Relaxed surfaces of ZnIn2O4 (P4122)

Miller indices refer to the conventional cell with roughly a = 6.3 Å, c = 8.9 Å. A slab's termination, or an adsorbate's site, needn't be the most stable one. Unless it was free, the lattice is the bulk crystal's, which may come from another functional.

A (210) slab (32 In, 64 O and 16 Zn atoms), relaxed in r2SCAN:
112
Lattice="8.8939 0 0 0 14.0972 0 0 0 25.7924" pbc="T T F"
O 4.735 0.98 6.991
O 8.505 0.998 7.289
Zn 6.621 1.078 7.399
O 6.562 3.121 7.765
O 2.226 3.164 7.817
In 4.365 2.859 7.894
O 2.447 9.817 7.877
In 0.056 2.862 8.044
O 6.149 9.907 7.972
Zn 4.246 9.965 8.093
In 3.848 13.891 8.429
O 8.856 4.898 8.485
O 8.725 12.012 8.609
O 4.408 4.773 8.746
In 6.679 11.767 8.713
In 6.662 4.916 8.835
In 2.199 5.018 8.771
O 4.529 12.009 8.771
O 6.616 13.98 9.134
In 1.155 10.515 9.215
In 8.874 14.039 9.157
O 1.952 6.945 9.334
O 6.913 6.915 9.418
O 2.084 13.998 9.407
Zn 0.02 7.067 9.501
Zn 6.567 8.906 9.622
O 4.183 1.701 9.719
O 0.243 1.951 9.96
O 8.669 9.066 9.97
O 4.561 9.191 10.101
Zn 2.228 2.081 10.258
O 2.34 4.094 10.71
In 3.243 7.772 10.726
In 5.618 0.634 10.841
O 6.538 11.239 10.761
Zn 4.344 4.339 10.878
O 6.37 4.364 10.855
In 4.408 11.184 10.887
O 2.231 11.267 10.931
O 8.884 13.564 11.363
O 8.774 6.469 11.49
In 2.151 13.348 11.506
O 4.393 6.267 11.597
In 6.58 6.391 11.565
O 4.326 13.275 11.568
Zn 8.839 1.502 12.006
O 2.077 1.315 12.11
O 6.672 8.435 12.099
In 8.792 8.616 12.082
In 1.053 4.898 12.161
O 2.053 8.572 12.247
In 7.758 12.035 12.199
O 6.756 1.5 12.255
Zn 6.625 3.513 12.744
O 8.714 3.396 12.816
O 4.495 3.543 12.782
O 0.048 10.554 13.011
Zn 2.178 10.584 13.048
O 4.267 10.701 12.977
O 6.5 5.525 13.545
O 2.309 12.597 13.538
In 3.311 2.062 13.593
In 5.5 9.199 13.632
In 4.345 5.481 13.71
O 2.225 5.662 13.694
O 6.524 12.782 13.683
Zn 4.392 12.595 13.786
O 8.773 0.822 14.224
In 2.133 7.707 14.227
O 8.84 7.83 14.196
In 6.598 0.749 14.287
O 4.327 7.628 14.303
O 4.437 0.533 14.429
O 6.678 2.83 14.861
In 8.855 2.913 14.905
O 1.923 9.733 14.937
Zn 8.79 9.758 14.914
O 2.092 2.858 15.031
In 1.171 13.463 14.951
In 7.69 6.325 15.066
O 6.787 10.004 15.083
Zn 6.675 12.017 15.534
O 0.114 4.906 15.691
O 4.222 5.031 15.822
O 4.69 12.146 15.832
O 8.63 12.396 16.073
Zn 2.12 5.191 16.171
Zn 4.467 7.03 16.292
O 6.531 0.099 16.385
O 2.466 7.182 16.374
O 6.399 7.153 16.459
In 4.427 0.058 16.636
In 5.602 3.582 16.577
O 2.169 0.117 16.659
O 0.082 2.088 17.022
In 6.646 9.08 17.022
In 2.215 9.182 16.958
O 8.855 9.324 17.046
In 2.232 2.33 17.079
O 4.278 2.085 17.184
O 4.409 9.199 17.308
In 8.295 0.207 17.363
Zn 8.693 4.132 17.7
In 4.503 11.235 17.748
O 1.702 4.191 17.82
O 6.894 4.28 17.916
In 8.812 11.238 17.898
O 6.673 10.933 17.975
O 2.115 10.976 18.027
Zn 2.174 13.019 18.393
O 4.058 13.099 18.503
O 0.288 13.117 18.802

A (110) slab (24 In, 48 O and 12 Zn atoms), relaxed in r2SCAN:
84
Lattice="8.8939 0 0 0 8.9159 0 0 0 27.7138" pbc="T T F"
O 2.564 8.026 7.624
O 0.224 0.578 7.967
In 0.678 7.423 7.951
O 1.962 3.227 8.208
O 6.656 7.562 8.206
In 2.324 1.177 8.295
Zn 0.08 3.553 8.31
O 7.076 3.578 8.318
Zn 6.616 5.519 8.344
O 4.607 5.647 8.257
O 8.852 5.593 8.275
In 4.542 7.752 8.336
O 4.393 0.937 8.504
In 7.586 0.127 9.305
In 3.302 4.453 9.269
O 0.217 7.75 10.241
In 6.629 3.31 10.354
O 2.274 0.987 10.457
Zn 4.416 1.065 10.512
O 8.844 3.447 10.489
O 6.749 5.495 10.504
In 8.881 5.619 10.498
O 4.26 7.846 10.503
O 6.54 1.194 10.638
O 4.461 3.258 10.564
O 2.157 5.695 10.576
Zn 2.259 7.905 10.762
In 1.103 2.191 11.642
In 5.532 6.71 11.641
O 4.523 1.139 12.648
O 6.593 3.217 12.607
Zn 6.666 1.071 12.686
In 4.435 3.279 12.746
O 0.054 5.739 12.676
O 2.064 7.748 12.745
O 8.786 0.995 12.811
O 4.361 5.472 12.833
In 2.214 5.59 12.781
O 6.802 7.893 12.774
Zn 8.882 7.859 12.778
O 2.265 3.416 12.87
In 7.764 4.43 13.809
In 3.317 0.028 13.905
O 6.712 1.042 14.844
O 4.339 3.463 14.903
O 2.355 5.481 14.939
Zn 4.435 5.515 14.936
In 6.661 7.783 14.932
O 8.808 7.901 14.88
In 8.882 1.179 14.968
Zn 2.219 3.387 15.028
O 6.511 5.625 14.968
O 4.501 7.635 15.038
O 2.146 1.241 15.106
O 0.076 3.319 15.065
In 5.55 2.267 16.072
In 1.085 6.664 16.073
Zn 6.706 5.468 16.952
O 0.014 1.2 17.15
O 2.093 3.264 17.075
O 6.604 7.679 17.138
O 4.397 1.011 17.225
Zn 8.863 3.393 17.201
O 8.707 5.528 17.211
In 4.434 7.755 17.215
O 2.302 7.879 17.21
O 6.721 3.471 17.257
In 2.182 1.148 17.36
O 4.664 5.624 17.473
In 7.749 0.005 18.445
In 3.139 4.331 18.409
O 8.84 3.52 19.21
O 2.629 0.879 19.396
Zn 4.527 0.905 19.404
In 6.771 3.281 19.419
In 0.095 5.622 19.378
O 4.405 7.78 19.438
Zn 2.169 7.855 19.37
O 6.409 1.23 19.506
O 2.209 5.812 19.507
O 0.16 7.727 19.457
O 4.671 3.88 19.747
In 5.125 5.951 19.762
O 7.01 5.348 20.09

A (001) slab (32 In, 64 O and 16 Zn atoms), relaxed in r2SCAN with the first 58 atoms held:
112
Lattice="8.9159 0 0 0 8.9159 0 0 0 32.1278" pbc="T T F"
In 4.458 2.23 11.617
In 0 6.688 11.617
O 1.037 1.154 12.612
O 5.495 5.612 12.612
Zn 7.87 1.045 12.729
O 7.894 3.229 12.672
In 1.168 3.29 12.729
Zn 3.412 5.503 12.729
O 3.436 7.687 12.672
In 5.626 7.748 12.729
O 5.687 1.021 12.785
O 3.304 3.421 12.845
O 1.229 5.479 12.785
O 7.762 7.879 12.845
In 2.228 0 13.84
In 6.686 4.458 13.84
O 7.762 1.037 14.835
O 3.304 5.495 14.835
O 1.229 3.436 14.895
O 5.687 7.894 14.895
O 3.436 1.229 15.009
In 5.626 1.168 14.952
Zn 3.412 3.412 14.952
In 1.168 5.626 14.952
O 7.894 5.687 15.009
Zn 7.87 7.87 14.952
O 5.495 3.304 15.069
O 1.037 7.762 15.069
In 0 2.228 16.064
In 4.458 6.686 16.064
O 5.479 1.229 17.119
O 3.421 3.304 17.059
O 1.021 5.687 17.119
O 7.879 7.762 17.059
In 3.29 1.168 17.176
Zn 5.503 3.412 17.176
O 7.687 3.436 17.232
In 7.748 5.626 17.176
Zn 1.045 7.87 17.176
O 3.229 7.894 17.232
O 1.154 1.037 17.292
O 5.612 5.495 17.292
In 6.688 0 18.287
In 2.23 4.458 18.287
O 3.229 1.021 19.342
O 5.612 3.421 19.282
O 7.687 5.479 19.342
O 1.154 7.879 19.282
Zn 1.045 1.045 19.399
In 7.748 3.29 19.399
Zn 5.503 5.503 19.399
In 3.29 7.748 19.399
O 7.879 1.154 19.516
O 1.021 3.229 19.456
O 3.421 5.612 19.516
O 5.479 7.687 19.456
In 4.458 2.23 20.511
In 0 6.688 20.511
In 3.736 5.899 8.016
O 3.467 3.585 8.067
O 1.216 5.792 8.12
O 5.416 1.367 8.206
O 5.695 5.414 8.171
O 7.97 7.705 8.188
In 3.362 1.253 8.289
In 7.867 5.648 8.294
O 3.252 7.878 8.256
O 1.355 0.985 8.385
Zn 5.666 3.353 8.355
O 7.704 3.591 8.37
Zn 1.044 7.932 8.377
In 6.654 0.008 9.225
In 1.911 4.233 9.292
O 3.401 5.615 10.249
Zn 0.993 1.015 10.413
O 3.279 1.038 10.449
O 5.59 3.483 10.449
In 7.711 3.247 10.471
Zn 5.578 5.521 10.521
O 7.709 5.484 10.468
O 5.488 7.657 10.514
In 3.303 7.796 10.501
O 1.186 7.884 10.461
O 7.82 1.108 10.57
O 0.959 3.112 10.619
O 3.499 7.57 21.509
Zn 7.796 1.063 21.607
O 7.885 3.199 21.614
In 1.155 3.338 21.626
O 5.554 5.566 21.558
O 5.664 1.026 21.659
O 3.272 3.426 21.667
O 1.179 5.496 21.678
Zn 3.465 5.473 21.715
In 5.663 7.704 21.657
O 7.784 7.941 21.679
O 1.057 1.157 21.879
In 2.547 8.691 22.835
In 6.72 4.466 22.903
O 3.103 5.443 23.743
In 5.507 1.19 23.834
Zn 3.414 3.474 23.751
In 1.096 5.711 23.839
Zn 7.708 7.811 23.773
O 5.67 8.049 23.758
O 5.404 3.247 23.94
O 1.206 3.42 23.871
O 7.957 5.825 23.922
O 7.679 0.956 23.957
O 3.242 1.334 24.008
In 0.722 1.441 24.112
O 0.991 8.043 24.061

A (211) slab (32 In, 64 O and 16 Zn atoms), relaxed in r2SCAN with the first 43 atoms held:
112
Lattice="10.9017 0 0 -3.61 12.0649 0 0 0 24.9428" pbc="T T F"
O 1.031 10.978 10.54
O 2.763 4.98 10.595
In 1.81 1.377 10.782
In 0.004 7.41 10.783
Zn 5.442 0.778 11.035
In -0.868 3.898 11.086
Zn 2.791 9.946 11.077
In 4.496 3.793 11.15
In 3.637 6.901 11.183
Zn -2.773 9.81 11.16
In 9.074 0.28 11.454
In 7.27 6.314 11.454
O 6.298 2.69 11.654
O 4.469 8.815 11.673
O 5.32 5.699 11.849
O -1.013 8.863 11.837
O 3.503 11.784 11.767
O 0.865 2.864 11.892
O 0.048 5.664 11.884
O -1.844 11.659 11.857
In 0.009 10.662 12.398
Zn 1.814 4.72 12.545
O 4.586 0.462 13.019
O 1.862 9.727 13.041
O 3.58 3.702 13.087
O 9.21 3.655 13.102
O 2.805 6.469 13.11
O 7.417 9.591 13.111
O 8.287 6.593 13.228
O 10.019 0.594 13.283
In 7.26 3.024 13.471
In 5.456 9.057 13.469
Zn -1.814 8.458 13.723
Zn 4.483 5.425 13.847
Zn -0.855 5.56 13.764
In -2.76 11.472 13.838
In 2.778 11.577 13.774
In -0.009 2.516 13.87
In 3.624 1.929 14.142
In 1.818 7.96 14.142
O -0.958 10.369 14.342
O 0.823 4.429 14.361
O -0.143 7.398 14.455
O 3.058 6.298 7.647
O 1.936 10.084 7.617
O 3.63 0.513 7.661
Zn 2.067 1.559 7.675
O 2.89 3.227 7.701
O 9.061 0.275 7.871
O 7.268 6.24 7.883
O 8.489 3.402 7.97
O 6.539 9.311 7.967
In 5.266 5.851 8.17
In 3.52 11.618 8.198
In 2.902 8.314 8.395
Zn 9.79 2.093 8.456
Zn 4.466 2.164 8.469
Zn 9.035 5.204 8.498
In 8.135 8.097 8.485
In 7.142 11.196 8.465
In 1.939 4.781 8.647
In 0.184 10.771 8.601
O -1.794 10.126 8.828
O 0.681 1.1 8.899
O -1.039 7.005 8.979
O 6.197 1.195 9.077
O 5.356 3.965 9.114
O 0.013 4.188 9.089
O 4.663 7.384 9.384
O 3.888 9.993 9.369
In 7.252 3.014 9.611
Zn 5.592 9.091 9.896
O 1.931 8.009 10.302
O 9.097 2.056 10.434
O 8.208 4.803 10.443
O 3.753 1.899 10.451
O 7.334 8.116 10.488
O 6.568 10.899 10.499
O 6.195 4.426 14.507
O 5.371 7.225 14.458
O 4.522 10.577 14.531
O 1.688 1.331 14.597
O 7.276 1.29 14.574
In 7.231 6.23 15.058
Zn 9.052 0.264 15.32
O 8.199 8.006 15.582
O 9.103 5.323 15.788
O 10.031 2.05 15.852
O 1.821 11.245 15.916
O 7.299 11.401 15.865
O 4.694 2.212 15.988
O 3.661 5.15 16.045
O 2.889 8.302 15.969
In 1.585 4.906 16.251
In -0.182 10.774 16.265
Zn 5.557 4.149 16.428
Zn 0.795 1.098 16.501
Zn 6.502 1.16 16.464
In 4.58 7.116 16.464
In -0.865 7.322 16.492
In 3.74 10.161 16.505
In 8.767 3.489 16.572
In 7.48 9.528 16.756
O 6.204 5.931 16.934
O 4.329 12.044 17.005
O 5.482 9.004 17.103
O 6.962 2.95 17.217
O 2.49 0.28 17.31
O 1.48 3.042 17.292
O -1.274 9.323 17.304
In 3.246 2.15 17.382
O 0.616 6.284 17.354

A (110) slab (48 In, 96 O and 24 Zn atoms), relaxed in r2SCAN with the first 60 atoms held:
168
Lattice="8.9159 0 0 0 17.7878 0 0 0 27.7138" pbc="T T F"
In 6.688 3.335 11.628
In 2.228 7.782 11.628
In 6.688 12.229 11.628
In 2.228 16.676 11.628
O 3.229 2.28 12.649
O 5.687 8.837 12.649
O 3.229 11.174 12.649
O 5.687 17.731 12.649
Zn 7.87 0 12.673
Zn 1.045 2.223 12.673
O 1.154 4.33 12.665
O 7.762 6.787 12.665
Zn 7.87 8.894 12.673
Zn 1.045 11.117 12.673
O 1.154 13.224 12.665
O 7.762 15.681 12.665
O 1.037 0.117 12.782
O 7.879 2.107 12.782
In 3.29 4.447 12.796
In 5.626 6.67 12.796
O 1.037 9.011 12.782
O 7.879 11.001 12.782
In 3.29 13.341 12.796
In 5.626 15.564 12.796
O 5.479 4.504 12.857
O 3.436 6.614 12.857
O 5.479 13.398 12.857
O 3.436 15.508 12.857
In 4.458 1.112 13.858
In 0 5.559 13.856
In 4.458 10.006 13.858
In 0 14.453 13.856
In 1.168 0 14.918
O 7.894 0.057 14.857
O 1.021 2.167 14.857
In 7.748 2.223 14.918
O 3.421 4.564 14.932
O 5.495 6.554 14.932
In 1.168 8.894 14.918
O 7.894 8.951 14.857
O 1.021 11.061 14.857
In 7.748 11.117 14.918
O 3.421 13.457 14.932
O 5.495 15.448 14.932
O 5.612 2.34 15.049
Zn 5.503 4.447 15.04
Zn 3.412 6.67 15.04
O 3.304 8.777 15.049
O 5.612 11.234 15.049
Zn 5.503 13.341 15.04
Zn 3.412 15.564 15.04
O 3.304 17.671 15.049
O 7.687 4.39 15.064
O 1.229 6.727 15.064
O 7.687 13.284 15.064
O 1.229 15.621 15.064
In 2.23 3.335 16.086
In 6.686 7.782 16.086
In 2.23 12.229 16.086
In 6.686 16.676 16.086
O 7.956 2.234 8.046
O 0.96 8.883 8.046
O 7.956 11.128 8.046
O 0.96 17.778 8.046
O 5.649 4.214 8.186
O 3.267 6.903 8.186
O 5.649 13.109 8.186
O 3.267 15.796 8.186
O 5.659 0.336 8.305
O 3.257 1.888 8.305
Zn 5.429 2.294 8.345
O 0.92 4.451 8.274
O 7.996 6.666 8.274
Zn 3.487 8.823 8.345
O 5.658 9.23 8.305
O 3.257 10.782 8.305
Zn 5.429 11.189 8.345
O 0.919 13.345 8.274
O 7.997 15.56 8.274
Zn 3.487 17.716 8.345
In 7.79 0.025 8.381
In 1.125 2.198 8.38
In 7.718 4.44 8.358
In 1.197 6.677 8.358
In 7.79 8.919 8.38
In 1.125 11.092 8.381
In 7.718 13.334 8.357
In 1.198 15.571 8.357
In 4.458 5.559 9.278
In 4.458 14.453 9.278
O 3.452 0.053 10.439
O 5.464 2.17 10.439
O 3.451 8.947 10.439
O 5.464 11.064 10.439
In 3.321 2.245 10.504
O 1.225 2.444 10.501
O 7.85 4.594 10.479
O 1.066 6.523 10.479
O 7.691 8.673 10.501
In 5.595 8.872 10.504
In 3.321 11.139 10.504
O 1.225 11.337 10.501
O 7.849 13.488 10.479
O 1.066 15.417 10.479
O 7.691 17.568 10.501
In 5.595 17.766 10.504
O 3.29 4.418 10.573
Zn 1.052 4.468 10.595
Zn 7.864 6.649 10.595
O 5.626 6.699 10.573
O 3.29 13.312 10.573
Zn 1.052 13.362 10.595
Zn 7.864 15.543 10.595
O 5.626 15.593 10.573
Zn 5.496 2.232 17.11
Zn 3.42 8.886 17.11
Zn 5.496 11.125 17.11
Zn 3.42 17.78 17.11
O 5.46 0.085 17.229
O 3.456 2.138 17.229
O 7.573 2.353 17.16
O 5.579 4.376 17.181
In 7.718 4.48 17.212
In 1.197 6.637 17.212
O 3.337 6.741 17.181
O 1.343 8.764 17.16
O 5.46 8.979 17.229
O 3.456 11.032 17.229
O 7.573 11.247 17.159
O 5.579 13.27 17.182
In 7.718 13.374 17.212
In 1.198 15.531 17.212
O 3.337 15.635 17.182
O 1.343 17.658 17.159
O 1.024 4.516 17.272
O 7.892 6.602 17.272
O 1.024 13.41 17.272
O 7.892 15.495 17.272
In 4.458 5.559 18.46
In 4.458 14.453 18.46
In 7.815 2.232 19.296
In 3.338 2.301 19.345
In 5.578 8.816 19.345
In 1.101 8.885 19.296
In 7.815 11.126 19.295
In 3.338 11.195 19.344
In 5.578 17.71 19.344
In 1.101 17.779 19.295
O 3.343 0.192 19.432
O 5.572 2.032 19.433
O 8.121 4.351 19.395
Zn 1.162 4.516 19.357
Zn 7.754 6.601 19.357
O 0.795 6.767 19.395
O 3.344 9.085 19.433
O 5.572 10.926 19.432
O 8.121 13.244 19.395
Zn 1.162 13.411 19.357
Zn 7.754 15.495 19.357
O 0.795 15.661 19.395
O 3.091 4.359 19.53
O 5.825 6.758 19.53
O 3.09 13.253 19.529
O 5.825 15.653 19.529
O 7.802 0.147 19.623
O 1.114 2.077 19.623
O 7.802 9.04 19.623
O 1.114 10.971 19.623
